Relaxed structures: R-3m Bi4Se3(0001) on P21/c Mg3P2O8(011)

11 cells of Bi4Se3(0001) on 3 of Mg3P2O8(011), with [41-50] along [1-11]; the film is strained by −1.2% and −2.0% in the plane and +3.0% along its normal. The learned potential PET-MAD placed the film on the substrate, for up to three pairs of terminations. DFT then relaxed up to 6 Å on each side of the interface, with the rest of the substrate held and the rest of the film rigid, and the same atoms of each slab alone.

The interface (44 Bi, 72 Mg, 192 O, 48 P and 33 Se atoms), relaxed in r2SCAN+rVV10:
389
Lattice="-0.5206 11.0777 0 -15.21 0 0 0 0 50.4" pbc="T T F"
O -14.14 3.239 6.827
O -9.07 3.239 6.827
O -4 3.239 6.827
Mg -10.665 2.599 7.757
Mg -5.595 2.599 7.757
Mg -0.525 2.599 7.757
O -13.642 5.566 7.783
O -8.572 5.566 7.783
O -3.502 5.566 7.783
P -13.62 4.057 8.012
P -8.55 4.057 8.012
P -3.48 4.057 8.012
O -12.175 3.645 8.404
O -7.105 3.645 8.404
O -2.035 3.645 8.404
O -10.856 0.876 8.565
O -5.786 0.876 8.565
O -0.716 0.876 8.565
Mg -14.298 6.877 8.933
Mg -9.228 6.877 8.933
Mg -4.158 6.877 8.933
O -14.595 3.669 9.176
O -9.525 3.669 9.176
O -4.455 3.669 9.176
O -11.007 6.221 9.619
O -5.937 6.221 9.619
O -0.867 6.221 9.619
O -15.425 8.538 9.621
O -10.355 8.538 9.621
O -5.285 8.538 9.621
O -12.852 8.016 9.653
O -7.782 8.016 9.653
O -2.712 8.016 9.653
P -10.838 0.793 10.078
P -5.768 0.793 10.078
P -0.698 0.793 10.078
P -11.459 7.594 10.145
P -6.389 7.594 10.145
P -1.319 7.594 10.145
Mg -11.186 4.168 10.18
Mg -6.116 4.168 10.18
Mg -1.046 4.168 10.18
Mg -13.956 9.693 10.347
Mg -8.886 9.693 10.347
Mg -3.816 9.693 10.347
O -14.489 0.405 10.568
O -9.419 0.405 10.568
O -4.349 0.405 10.568
O -12.383 10.844 10.628
O -7.313 10.844 10.628
O -2.243 10.844 10.628
O -11.325 2.12 10.75
O -6.255 2.12 10.75
O -1.185 2.12 10.75
O -12.78 4.826 11.304
O -7.71 4.826 11.304
O -2.641 4.826 11.304
Mg -13.023 1.356 11.516
Mg -7.953 1.356 11.516
Mg -2.883 1.356 11.516
O -11.49 7.566 11.687
O -6.42 7.566 11.687
O -1.35 7.566 11.687
O -15.225 4.789 11.98
O -10.155 4.789 11.98
O -5.085 4.789 11.98
O -14.123 9.29 12.288
O -9.053 9.29 12.288
O -3.983 9.29 12.288
P -13.804 4.385 12.365
P -8.734 4.385 12.365
P -3.664 4.385 12.365
O -13.767 2.858 12.553
O -8.697 2.858 12.553
O -3.627 2.858 12.553
Mg -11.632 5.827 12.733
Mg -6.562 5.827 12.733
Mg -1.492 5.827 12.733
Mg -10.74 8.615 13.155
Mg -5.67 8.615 13.155
Mg -0.6 8.615 13.155
O -13.133 0.481 13.352
O -8.063 0.481 13.352
O -2.993 0.481 13.352
P -13.63 10.037 13.551
P -8.56 10.037 13.551
P -3.49 10.037 13.551
O -13.299 5.089 13.653
O -8.229 5.089 13.653
O -3.159 5.089 13.653
O -12.216 9.629 13.948
O -7.146 9.629 13.948
O -2.076 9.629 13.948
O -10.858 6.915 14.179
O -5.788 6.915 14.179
O -0.718 6.915 14.179
Mg -13.897 1.979 14.343
Mg -8.827 1.979 14.343
Mg -3.757 1.979 14.343
O -14.657 9.618 14.613
O -9.587 9.618 14.613
O -4.517 9.618 14.613
O -10.504 1.15 15.13
O -5.434 1.15 15.13
O -0.364 1.15 15.13
O -15.05 3.511 15.227
O -9.98 3.511 15.227
O -4.91 3.511 15.227
O -12.421 2.85 15.291
O -7.351 2.85 15.291
O -2.281 2.85 15.291
P -11.007 2.486 15.729
P -5.937 2.486 15.729
P -0.867 2.486 15.729
Mg -13.456 4.662 15.72
Mg -8.386 4.662 15.72
Mg -3.316 4.662 15.72
P -10.835 6.837 15.711
P -5.765 6.837 15.711
P -0.695 6.837 15.711
Mg -11.181 10.2 15.72
Mg -6.111 10.2 15.72
Mg -1.041 10.2 15.72
O -14.491 6.473 16.15
O -9.421 6.473 16.15
O -4.351 6.473 16.15
O -11.861 5.812 16.214
O -6.791 5.812 16.214
O -1.721 5.812 16.214
O -11.338 8.174 16.31
O -6.268 8.174 16.31
O -1.198 8.174 16.31
O -12.776 10.783 16.828
O -7.706 10.783 16.828
O -2.636 10.783 16.828
Mg -13.015 7.344 17.098
Mg -7.945 7.344 17.098
Mg -2.875 7.344 17.098
O -10.983 2.408 17.262
O -5.913 2.408 17.262
O -0.843 2.408 17.262
O -15.217 10.772 17.492
O -10.146 10.772 17.492
O -5.076 10.772 17.492
O -13.612 4.234 17.788
O -8.542 4.234 17.788
O -3.472 4.234 17.788
P -13.802 10.364 17.889
P -8.732 10.364 17.889
P -3.662 10.364 17.889
O -13.779 8.842 18.088
O -8.709 8.842 18.088
O -3.639 8.842 18.088
Mg -11.101 0.708 18.285
Mg -6.031 0.708 18.285
Mg -0.961 0.708 18.285
Mg -15.29 3.515 18.677
Mg -10.22 3.515 18.677
Mg -5.15 3.515 18.677
O -13.133 6.459 18.873
O -8.063 6.459 18.873
O -2.993 6.459 18.873
P -13.11 4.937 19.073
P -8.04 4.937 19.073
P -2.97 4.937 19.073
O -13.299 11.067 19.174
O -8.229 11.067 19.174
O -3.159 11.067 19.174
O -11.695 4.529 19.47
O -6.625 4.529 19.47
O -1.555 4.529 19.47
O -10.338 1.815 19.7
O -5.268 1.815 19.7
O -0.198 1.815 19.7
Mg -13.897 7.957 19.864
Mg -8.827 7.957 19.864
Mg -3.757 7.957 19.864
O -14.136 4.517 20.134
O -9.066 4.517 20.134
O -3.996 4.517 20.134
O -10.504 7.127 20.652
O -5.434 7.127 20.652
O -0.364 7.127 20.652
O -15.05 9.489 20.748
O -9.98 9.489 20.748
O -4.91 9.489 20.748
O -12.421 8.828 20.812
O -7.351 8.828 20.812
O -2.281 8.828 20.812
P -10.315 1.736 21.233
P -5.245 1.736 21.233
P -0.175 1.736 21.233
Mg -10.661 5.1 21.242
Mg -5.591 5.1 21.242
Mg -0.521 5.1 21.242
Mg -13.456 10.639 21.242
Mg -8.386 10.639 21.242
Mg -3.316 10.639 21.242
P -11.007 8.464 21.251
P -5.937 8.464 21.251
P -0.867 8.464 21.251
O -11.341 0.712 21.735
O -6.271 0.712 21.735
O -1.201 0.712 21.735
O -13.97 1.373 21.671
O -8.9 1.373 21.671
O -3.83 1.373 21.671
O -10.817 3.073 21.832
O -5.747 3.073 21.832
O -0.677 3.073 21.832
O -12.255 5.683 22.349
O -7.185 5.683 22.349
O -2.115 5.683 22.349
Mg -12.495 2.244 22.619
Mg -7.425 2.244 22.619
Mg -2.354 2.244 22.619
O -10.983 8.386 22.783
O -5.913 8.386 22.783
O -0.843 8.386 22.783
O -14.696 5.672 23.014
O -9.626 5.672 23.014
O -4.556 5.672 23.014
O -13.612 10.211 23.309
O -8.542 10.211 23.309
O -3.472 10.211 23.309
P -13.281 5.264 23.411
P -8.211 5.264 23.411
P -3.141 5.264 23.411
O -13.258 3.742 23.61
O -8.188 3.742 23.61
O -3.118 3.742 23.61
Mg -11.101 6.686 23.807
Mg -6.031 6.686 23.807
Mg -0.961 6.686 23.807
Mg -15.283 9.469 24.23
Mg -10.213 9.472 24.233
Mg -5.145 9.47 24.233
O -12.631 1.362 24.412
O -7.56 1.365 24.411
O -2.487 1.362 24.411
P -13.111 10.913 24.601
P -8.043 10.916 24.601
P -2.972 10.913 24.6
O -12.79 6.011 24.677
O -7.72 6.009 24.678
O -2.649 6.013 24.675
O -11.69 10.508 24.987
O -6.621 10.509 24.985
O -1.55 10.504 24.984
O -15.425 7.731 25.282
O -10.349 7.734 25.287
O -5.299 7.735 25.29
Mg -13.367 2.868 25.448
Mg -3.224 2.868 25.445
Mg -8.289 2.869 25.454
O -14.133 10.464 25.662
O -9.068 10.472 25.662
O -3.997 10.468 25.66
O -15.069 2.101 26.205
O -9.994 2.106 26.211
O -4.925 2.109 26.206
O -14.531 4.453 26.327
O -9.459 4.459 26.329
O -4.394 4.463 26.305
O -11.901 3.818 26.387
O -6.833 3.82 26.409
O -1.765 3.817 26.391
Mg -12.958 5.601 26.621
Mg -7.891 5.613 26.627
Mg -2.825 5.604 26.617
Mg -10.144 0.069 26.784
Mg -5.079 0.066 26.772
Mg -0.007 0.056 26.768
P -15.455 7.696 26.824
P -10.38 7.709 26.83
P -5.323 7.705 26.833
P -10.483 3.433 26.88
P -5.406 3.437 26.877
P -0.346 3.427 26.879
O -1.344 6.741 27.344
O -11.48 6.754 27.348
O -14.062 7.273 27.319
O -8.986 7.299 27.335
O -3.927 7.279 27.319
O -6.419 6.754 27.364
O -10.839 9.081 27.36
O -5.772 9.079 27.364
O -0.698 9.066 27.358
O -6.737 0.614 27.749
O -11.799 0.592 27.789
O -1.659 0.574 27.761
Mg -12.61 8.384 28.052
Mg -7.531 8.402 28.112
Mg -2.463 8.367 28.065
O -0.329 3.349 28.39
O -10.469 3.359 28.391
O -5.358 3.372 28.389
O -14.229 0.573 28.516
O -9.16 0.601 28.549
O -4.076 0.594 28.519
P -12.791 0.17 28.907
P -7.7 0.224 28.9
P -2.638 0.159 28.889
O -13.279 9.739 29.144
O -3.161 9.73 29.126
O -8.162 9.801 29.186
Mg -0.476 1.65 29.273
Mg -10.649 1.671 29.286
Mg -5.515 1.683 29.281
O -2.114 0.927 30.116
O -12.302 0.957 30.137
O -7.195 1.068 30.086
Bi -2.665 4.858 32.007
Bi -1.465 8.927 31.968
Bi -13.725 5.938 32.12
Bi -5.705 7.91 32.066
Bi -4.047 0.955 32.253
Bi -14.945 1.867 32.267
Bi -6.775 3.785 32.261
Bi -9.697 6.922 32.274
Bi -12.507 9.885 32.325
Bi -10.767 2.79 32.377
Bi -8.569 10.878 32.512
Bi -3.821 9.541 33.728
Bi -4.951 5.585 33.813
Bi -0.94 6.577 33.772
Bi -2.149 2.587 33.892
Bi -13.199 3.603 33.922
Bi -14.984 10.493 33.898
Bi -9.056 4.579 34.026
Bi -12.038 7.494 34.068
Bi -7.869 8.451 34.099
Bi -6.268 1.535 34.192
Bi -10.394 0.47 34.254
Se -1.561 0.132 36.682
Se -12.69 1.14 36.687
Se -8.574 2.155 36.696
Se -4.455 3.166 36.691
Se -0.356 4.165 36.684
Se -11.461 5.157 36.694
Se -7.351 6.163 36.698
Se -3.262 7.187 36.687
Se -14.38 8.185 36.683
Se -10.271 9.181 36.684
Se -6.166 10.197 36.686
Bi -3.89 0.796 38.239
Bi -14.999 1.803 38.239
Bi -10.898 2.81 38.239
Bi -6.797 3.817 38.239
Bi -2.696 4.824 38.239
Bi -13.806 5.831 38.239
Bi -9.705 6.838 38.239
Bi -5.604 7.845 38.239
Bi -1.503 8.852 38.239
Bi -12.612 9.86 38.239
Bi -8.511 10.867 38.239
Se -10.325 0.455 40.093
Se -6.224 1.462 40.093
Se -2.124 2.469 40.093
Se -13.233 3.476 40.093
Se -9.132 4.483 40.093
Se -5.031 5.49 40.093
Se -0.93 6.497 40.093
Se -12.039 7.504 40.093
Se -7.939 8.511 40.093
Se -3.838 9.518 40.093
Se -14.947 10.525 40.093
Bi -1.552 0.109 42.023
Bi -12.662 1.116 42.023
Bi -8.561 2.123 42.023
Bi -4.46 3.13 42.023
Bi -0.359 4.137 42.023
Bi -11.468 5.144 42.023
Bi -7.367 6.151 42.023
Bi -3.267 7.158 42.023
Bi -14.376 8.165 42.023
Bi -10.275 9.172 42.023
Bi -6.174 10.18 42.023
Se -3.89 0.775 43.527
Se -14.999 1.782 43.527
Se -10.898 2.789 43.527
Se -6.797 3.796 43.527
Se -2.696 4.803 43.527
Se -13.806 5.81 43.527
Se -9.705 6.817 43.527
Se -5.604 7.824 43.527
Se -1.503 8.832 43.527
Se -12.612 9.839 43.527
Se -8.511 10.846 43.527

The strained slab of R-3m Bi4Se3(0001) alone (44 Bi and 33 Se atoms), relaxed in r2SCAN+rVV10:
77
Lattice="-0.5206 11.0777 0 -15.21 0 0 0 0 25.6" pbc="T T F"
Bi -3.884 0.835 7.175
Bi -14.993 1.842 7.176
Bi -10.892 2.849 7.175
Bi -6.792 3.856 7.175
Bi -2.691 4.863 7.175
Bi -13.8 5.87 7.175
Bi -9.699 6.878 7.175
Bi -5.598 7.885 7.175
Bi -1.498 8.892 7.176
Bi -12.606 9.899 7.175
Bi -8.505 10.905 7.175
Bi -10.323 0.494 8.931
Bi -6.222 1.501 8.931
Bi -2.121 2.508 8.931
Bi -13.23 3.514 8.931
Bi -9.129 4.522 8.931
Bi -5.028 5.529 8.931
Bi -0.927 6.536 8.931
Bi -12.036 7.543 8.931
Bi -7.936 8.55 8.931
Bi -3.835 9.557 8.931
Bi -14.944 10.564 8.931
Se -1.545 0.134 11.623
Se -12.655 1.141 11.623
Se -8.554 2.148 11.623
Se -4.453 3.155 11.623
Se -0.352 4.162 11.623
Se -11.461 5.169 11.623
Se -7.36 6.176 11.623
Se -3.259 7.183 11.623
Se -14.369 8.19 11.623
Se -10.268 9.197 11.623
Se -6.167 10.205 11.623
Bi -3.881 0.8 13.174
Bi -14.99 1.807 13.174
Bi -10.889 2.814 13.174
Bi -6.789 3.821 13.174
Bi -2.688 4.828 13.174
Bi -13.797 5.835 13.174
Bi -9.696 6.842 13.174
Bi -5.595 7.85 13.174
Bi -1.494 8.857 13.174
Bi -12.604 9.864 13.174
Bi -8.503 10.871 13.174
Se -10.317 0.459 15.028
Se -6.216 1.466 15.028
Se -2.115 2.473 15.028
Se -13.224 3.48 15.028
Se -9.123 4.487 15.028
Se -5.022 5.494 15.028
Se -0.922 6.501 15.028
Se -12.031 7.508 15.028
Se -7.93 8.515 15.028
Se -3.829 9.522 15.028
Se -14.938 10.529 15.028
Bi -1.544 0.113 16.959
Bi -12.653 1.12 16.959
Bi -8.552 2.127 16.959
Bi -4.451 3.134 16.959
Bi -0.35 4.141 16.959
Bi -11.46 5.148 16.959
Bi -7.359 6.155 16.959
Bi -3.258 7.163 16.959
Bi -14.367 8.17 16.959
Bi -10.266 9.177 16.959
Bi -6.165 10.184 16.959
Se -3.881 0.779 18.462
Se -14.99 1.786 18.462
Se -10.89 2.793 18.462
Se -6.789 3.8 18.462
Se -2.688 4.808 18.462
Se -13.797 5.814 18.462
Se -9.696 6.822 18.462
Se -5.595 7.829 18.462
Se -1.494 8.836 18.462
Se -12.604 9.843 18.462
Se -8.503 10.85 18.462

The interface (44 Bi, 72 Mg, 192 O, 48 P and 33 Se atoms), relaxed in r2SCAN+rVV10:
389
Lattice="-0.5206 11.0777 0 -15.21 0 0 0 0 50.4" pbc="T T F"
O -14.14 3.239 6.92
O -9.07 3.239 6.92
O -4 3.239 6.92
Mg -10.665 2.599 7.849
Mg -5.595 2.599 7.849
Mg -0.525 2.599 7.849
O -13.642 5.566 7.875
O -8.572 5.566 7.875
O -3.502 5.566 7.875
P -13.62 4.057 8.105
P -8.55 4.057 8.105
P -3.48 4.057 8.105
O -12.175 3.645 8.496
O -7.105 3.645 8.496
O -2.035 3.645 8.496
O -10.856 0.876 8.657
O -5.786 0.876 8.657
O -0.716 0.876 8.657
Mg -14.298 6.877 9.025
Mg -9.228 6.877 9.025
Mg -4.158 6.877 9.025
O -14.595 3.669 9.268
O -9.525 3.669 9.268
O -4.455 3.669 9.268
O -11.007 6.221 9.711
O -5.937 6.221 9.711
O -0.867 6.221 9.711
O -12.852 8.016 9.745
O -7.782 8.016 9.745
O -2.712 8.016 9.745
O -15.425 8.538 9.713
O -10.355 8.538 9.713
O -5.285 8.538 9.713
P -10.838 0.793 10.17
P -5.768 0.793 10.17
P -0.698 0.793 10.17
P -11.459 7.594 10.237
P -6.389 7.594 10.237
P -1.319 7.594 10.237
Mg -11.186 4.168 10.272
Mg -6.116 4.168 10.272
Mg -1.046 4.168 10.272
Mg -13.956 9.693 10.439
Mg -8.886 9.693 10.439
Mg -3.816 9.693 10.439
O -14.489 0.405 10.659
O -9.419 0.405 10.659
O -4.349 0.405 10.659
O -12.383 10.844 10.72
O -7.313 10.844 10.72
O -2.243 10.844 10.72
O -11.325 2.12 10.842
O -6.255 2.12 10.842
O -1.185 2.12 10.842
O -12.78 4.826 11.396
O -7.71 4.826 11.396
O -2.641 4.826 11.396
Mg -13.023 1.356 11.608
Mg -7.953 1.356 11.608
Mg -2.883 1.356 11.608
O -11.49 7.566 11.779
O -6.42 7.566 11.779
O -1.35 7.566 11.779
O -15.225 4.789 12.072
O -10.155 4.789 12.072
O -5.085 4.789 12.072
O -14.123 9.29 12.38
O -9.053 9.29 12.38
O -3.983 9.29 12.38
P -13.804 4.385 12.457
P -8.734 4.385 12.457
P -3.664 4.385 12.457
O -13.767 2.858 12.645
O -8.697 2.858 12.645
O -3.627 2.858 12.645
Mg -11.632 5.827 12.825
Mg -6.562 5.827 12.825
Mg -1.492 5.827 12.825
Mg -10.74 8.615 13.248
Mg -5.67 8.615 13.248
Mg -0.6 8.615 13.248
O -13.133 0.481 13.444
O -8.063 0.481 13.444
O -2.993 0.481 13.444
P -13.63 10.037 13.643
P -8.56 10.037 13.643
P -3.49 10.037 13.643
O -13.299 5.089 13.745
O -8.229 5.089 13.745
O -3.159 5.089 13.745
O -12.216 9.629 14.041
O -7.146 9.629 14.041
O -2.076 9.629 14.041
O -10.858 6.915 14.271
O -5.788 6.915 14.271
O -0.718 6.915 14.271
Mg -13.897 1.979 14.435
Mg -8.827 1.979 14.435
Mg -3.757 1.979 14.435
O -14.657 9.618 14.705
O -9.587 9.618 14.705
O -4.517 9.618 14.705
O -10.504 1.15 15.222
O -5.434 1.15 15.222
O -0.364 1.15 15.222
O -15.05 3.511 15.319
O -9.98 3.511 15.319
O -4.91 3.511 15.319
O -12.421 2.85 15.383
O -7.351 2.85 15.383
O -2.281 2.85 15.383
P -11.007 2.486 15.821
P -5.937 2.486 15.821
P -0.867 2.486 15.821
Mg -13.456 4.662 15.812
Mg -8.386 4.662 15.812
Mg -3.316 4.662 15.812
P -10.835 6.837 15.803
P -5.765 6.837 15.803
P -0.695 6.837 15.803
Mg -11.181 10.2 15.812
Mg -6.111 10.2 15.812
Mg -1.041 10.2 15.812
O -14.491 6.473 16.242
O -9.421 6.473 16.242
O -4.351 6.473 16.242
O -11.861 5.812 16.306
O -6.791 5.812 16.306
O -1.721 5.812 16.306
O -11.338 8.174 16.402
O -6.268 8.174 16.402
O -1.198 8.174 16.402
O -12.776 10.783 16.92
O -7.706 10.783 16.92
O -2.636 10.783 16.92
Mg -13.015 7.344 17.19
Mg -7.945 7.344 17.19
Mg -2.875 7.344 17.19
O -10.983 2.408 17.354
O -5.913 2.408 17.354
O -0.843 2.408 17.354
O -15.217 10.772 17.584
O -10.146 10.772 17.584
O -5.076 10.772 17.584
O -13.612 4.234 17.88
O -8.542 4.234 17.88
O -3.472 4.234 17.88
P -13.802 10.364 17.981
P -8.732 10.364 17.981
P -3.662 10.364 17.981
O -13.779 8.842 18.181
O -8.709 8.842 18.181
O -3.639 8.842 18.181
Mg -11.101 0.708 18.377
Mg -6.031 0.708 18.377
Mg -0.961 0.708 18.377
Mg -15.29 3.515 18.769
Mg -10.22 3.515 18.769
Mg -5.15 3.515 18.769
O -13.133 6.459 18.966
O -8.063 6.459 18.966
O -2.993 6.459 18.966
P -13.11 4.937 19.165
P -8.04 4.937 19.165
P -2.97 4.937 19.165
O -13.299 11.067 19.267
O -8.229 11.067 19.267
O -3.159 11.067 19.267
O -11.695 4.529 19.562
O -6.625 4.529 19.562
O -1.555 4.529 19.562
O -10.338 1.815 19.792
O -5.268 1.815 19.792
O -0.198 1.815 19.792
Mg -13.897 7.957 19.956
Mg -8.827 7.957 19.956
Mg -3.757 7.957 19.956
O -14.136 4.517 20.226
O -9.066 4.517 20.226
O -3.996 4.517 20.226
O -10.504 7.127 20.744
O -5.434 7.127 20.744
O -0.364 7.127 20.744
O -15.05 9.489 20.84
O -9.98 9.489 20.84
O -4.91 9.489 20.84
O -12.421 8.828 20.904
O -7.351 8.828 20.904
O -2.281 8.828 20.904
P -10.315 1.736 21.325
P -5.245 1.736 21.325
P -0.175 1.736 21.325
Mg -10.661 5.1 21.334
Mg -5.591 5.1 21.334
Mg -0.521 5.1 21.334
P -11.007 8.464 21.343
P -5.937 8.464 21.343
P -0.867 8.464 21.343
Mg -13.456 10.639 21.334
Mg -8.386 10.639 21.334
Mg -3.316 10.639 21.334
O -11.341 0.712 21.827
O -6.271 0.712 21.827
O -1.201 0.712 21.827
O -13.97 1.373 21.763
O -8.9 1.373 21.763
O -3.83 1.373 21.763
O -10.817 3.073 21.924
O -5.747 3.073 21.924
O -0.677 3.073 21.924
O -12.255 5.683 22.442
O -7.185 5.683 22.442
O -2.115 5.683 22.442
Mg -12.495 2.244 22.711
Mg -7.425 2.244 22.711
Mg -2.354 2.244 22.711
O -10.983 8.386 22.875
O -5.913 8.386 22.875
O -0.843 8.386 22.875
O -14.696 5.672 23.106
O -9.626 5.672 23.106
O -4.556 5.672 23.106
O -13.612 10.211 23.401
O -8.542 10.211 23.401
O -3.472 10.211 23.401
P -13.281 5.264 23.503
P -8.211 5.264 23.503
P -3.141 5.264 23.503
O -13.258 3.742 23.702
O -8.188 3.742 23.702
O -3.118 3.742 23.702
Mg -11.101 6.686 23.899
Mg -6.031 6.686 23.899
Mg -0.961 6.686 23.899
Mg -15.282 9.472 24.322
Mg -10.21 9.472 24.321
Mg -5.143 9.469 24.323
O -12.631 1.363 24.504
O -7.557 1.365 24.502
O -2.487 1.361 24.504
P -13.111 10.915 24.692
P -8.04 10.916 24.691
P -2.97 10.913 24.693
O -12.791 6.011 24.769
O -7.718 6.01 24.769
O -2.649 6.012 24.768
O -11.687 10.51 25.073
O -6.617 10.51 25.07
O -1.549 10.505 25.077
O -15.418 7.731 25.371
O -10.341 7.733 25.372
O -5.301 7.734 25.377
Mg -13.366 2.866 25.547
Mg -8.278 2.873 25.544
Mg -3.222 2.868 25.538
O -14.131 10.465 25.755
O -9.063 10.471 25.752
O -3.993 10.464 25.753
O -15.07 2.097 26.301
O -9.985 2.118 26.297
O -4.928 2.111 26.291
O -14.525 4.443 26.45
O -9.457 4.474 26.402
O -4.392 4.462 26.406
O -11.896 3.825 26.476
O -6.832 3.824 26.51
O -1.762 3.815 26.488
Mg -12.956 5.602 26.714
Mg -7.886 5.617 26.717
Mg -2.822 5.601 26.709
Mg -10.141 0.073 26.859
Mg -5.081 0.067 26.855
Mg -0.003 0.063 26.874
P -15.451 7.697 26.913
P -10.374 7.712 26.914
P -5.325 7.704 26.92
P -10.473 3.448 26.96
P -5.405 3.435 26.975
P -0.348 3.416 26.987
O -1.345 6.749 27.43
O -11.477 6.761 27.432
O -14.06 7.272 27.411
O -8.983 7.303 27.425
O -3.929 7.274 27.401
O -10.832 9.086 27.437
O -5.77 9.08 27.447
O -0.689 9.07 27.445
O -6.42 6.758 27.456
O -11.812 0.626 27.831
O -6.74 0.604 27.825
O -1.657 0.561 27.873
Mg -12.605 8.397 28.115
Mg -2.473 8.388 28.108
Mg -7.534 8.424 28.184
O -0.346 3.325 28.497
O -10.449 3.383 28.474
O -5.353 3.361 28.486
O -14.231 0.596 28.635
O -9.157 0.605 28.621
O -4.088 0.581 28.587
P -2.659 0.143 28.985
P -12.778 0.196 28.974
P -7.697 0.229 28.985
O -3.188 9.711 29.197
O -13.256 9.764 29.189
Mg -10.639 1.678 29.321
O -8.164 9.807 29.279
Mg -0.516 1.634 29.401
Mg -5.502 1.667 29.374
O -2.17 0.906 30.22
O -12.258 0.983 30.187
O -7.192 1.084 30.159
Se -7.503 4.132 32.118
Se -3.382 5.139 32.115
Se -14.473 6.137 32.148
Se -6.318 8.144 32.113
Se -4.618 1.162 32.156
Se -0.322 2.143 32.22
Se -11.494 3.142 32.206
Se -10.415 7.137 32.151
Se -2.144 9.126 32.165
Se -8.844 0.046 32.254
Se -13.307 10.077 32.289
Bi -6.962 1.758 33.617
Bi -2.812 2.803 33.63
Bi -5.735 5.798 33.629
Bi -4.519 9.791 33.632
Bi -13.861 3.824 33.691
Bi -9.795 4.8 33.679
Bi -1.619 6.801 33.658
Bi -12.737 7.778 33.72
Bi -8.658 8.794 33.675
Bi -15.62 10.783 33.731
Bi -11.057 0.732 33.767
Se -5.127 3.422 35.53
Se -3.96 7.493 35.54
Se -2.279 0.416 35.571
Se -13.405 1.435 35.646
Se -9.249 2.436 35.616
Se -1.033 4.423 35.577
Se -8.011 6.468 35.611
Se -15.078 8.457 35.602
Se -10.956 9.465 35.616
Se -6.85 10.489 35.557
Se -12.114 5.431 35.656
Bi -8.674 0.07 37.468
Bi -4.573 1.077 37.468
Bi -0.472 2.084 37.468
Bi -11.581 3.091 37.468
Bi -7.48 4.098 37.468
Bi -3.38 5.106 37.468
Bi -14.489 6.113 37.468
Bi -10.388 7.12 37.468
Bi -6.287 8.127 37.468
Bi -2.186 9.134 37.468
Bi -13.295 10.141 37.468
Se -11.009 0.735 39.004
Se -6.909 1.742 39.004
Se -2.808 2.749 39.004
Se -13.917 3.756 39.004
Se -9.816 4.763 39.004
Se -5.715 5.77 39.004
Se -1.614 6.778 39.004
Se -12.723 7.785 39.004
Se -8.623 8.792 39.004
Se -4.522 9.799 39.004
Se -15.631 10.806 39.004
Bi -2.241 0.389 41.716
Bi -13.35 1.396 41.716
Bi -9.25 2.403 41.716
Bi -5.149 3.41 41.716
Bi -1.048 4.417 41.716
Bi -12.157 5.424 41.716
Bi -8.056 6.431 41.716
Bi -3.955 7.438 41.716
Bi -15.065 8.445 41.716
Bi -10.964 9.453 41.716
Bi -6.863 10.46 41.716
Bi -8.679 0.046 43.502
Bi -4.578 1.053 43.502
Bi -0.477 2.06 43.502
Bi -11.586 3.067 43.502
Bi -7.485 4.074 43.502
Bi -3.384 5.081 43.502
Bi -14.493 6.088 43.502
Bi -10.393 7.095 43.502
Bi -6.292 8.102 43.502
Bi -2.191 9.109 43.502
Bi -13.3 10.116 43.502

The strained slab of R-3m Bi4Se3(0001) alone (44 Bi and 33 Se atoms), relaxed in r2SCAN+rVV10:
77
Lattice="-0.5206 11.0777 0 -15.21 0 0 0 0 25.6" pbc="T T F"
Se -8.682 0.088 7.133
Se -4.582 1.095 7.133
Se -0.48 2.102 7.132
Se -11.59 3.109 7.133
Se -7.489 4.116 7.133
Se -3.388 5.123 7.133
Se -14.497 6.13 7.133
Se -10.396 7.138 7.133
Se -6.295 8.145 7.133
Se -2.194 9.152 7.133
Se -13.304 10.159 7.133
Bi -11.017 0.76 8.64
Bi -6.916 1.767 8.64
Bi -2.814 2.774 8.64
Bi -13.924 3.781 8.64
Bi -9.823 4.789 8.64
Bi -5.722 5.796 8.64
Bi -1.622 6.803 8.64
Bi -12.731 7.809 8.64
Bi -8.63 8.816 8.64
Bi -4.528 9.824 8.64
Bi -15.638 10.831 8.64
Se -2.246 0.409 10.558
Se -13.355 1.416 10.557
Se -9.254 2.424 10.557
Se -5.153 3.431 10.557
Se -1.052 4.438 10.557
Se -12.161 5.445 10.557
Se -8.061 6.452 10.557
Se -3.96 7.459 10.557
Se -15.069 8.466 10.558
Se -10.968 9.473 10.557
Se -6.867 10.48 10.557
Bi -8.684 0.065 12.429
Bi -4.583 1.072 12.429
Bi -0.483 2.079 12.429
Bi -11.592 3.087 12.429
Bi -7.491 4.093 12.429
Bi -3.39 5.101 12.429
Bi -14.499 6.108 12.429
Bi -10.398 7.115 12.429
Bi -6.297 8.122 12.429
Bi -2.197 9.129 12.429
Bi -13.306 10.136 12.429
Se -11.02 0.73 13.964
Se -6.919 1.737 13.964
Se -2.818 2.744 13.964
Se -13.927 3.752 13.964
Se -9.826 4.758 13.964
Se -5.726 5.766 13.964
Se -1.625 6.773 13.964
Se -12.734 7.78 13.964
Se -8.633 8.787 13.964
Se -4.532 9.794 13.964
Se -15.641 10.801 13.964
Bi -2.252 0.384 16.677
Bi -13.361 1.391 16.677
Bi -9.26 2.398 16.677
Bi -5.159 3.405 16.677
Bi -1.058 4.412 16.677
Bi -12.168 5.419 16.677
Bi -8.067 6.426 16.677
Bi -3.966 7.433 16.677
Bi -15.075 8.441 16.677
Bi -10.974 9.448 16.677
Bi -6.873 10.455 16.677
Bi -8.689 0.041 18.463
Bi -4.588 1.048 18.463
Bi -0.487 2.055 18.463
Bi -11.596 3.062 18.463
Bi -7.496 4.069 18.463
Bi -3.395 5.076 18.463
Bi -14.504 6.083 18.463
Bi -10.403 7.09 18.463
Bi -6.302 8.097 18.463
Bi -2.201 9.104 18.463
Bi -13.31 10.111 18.463
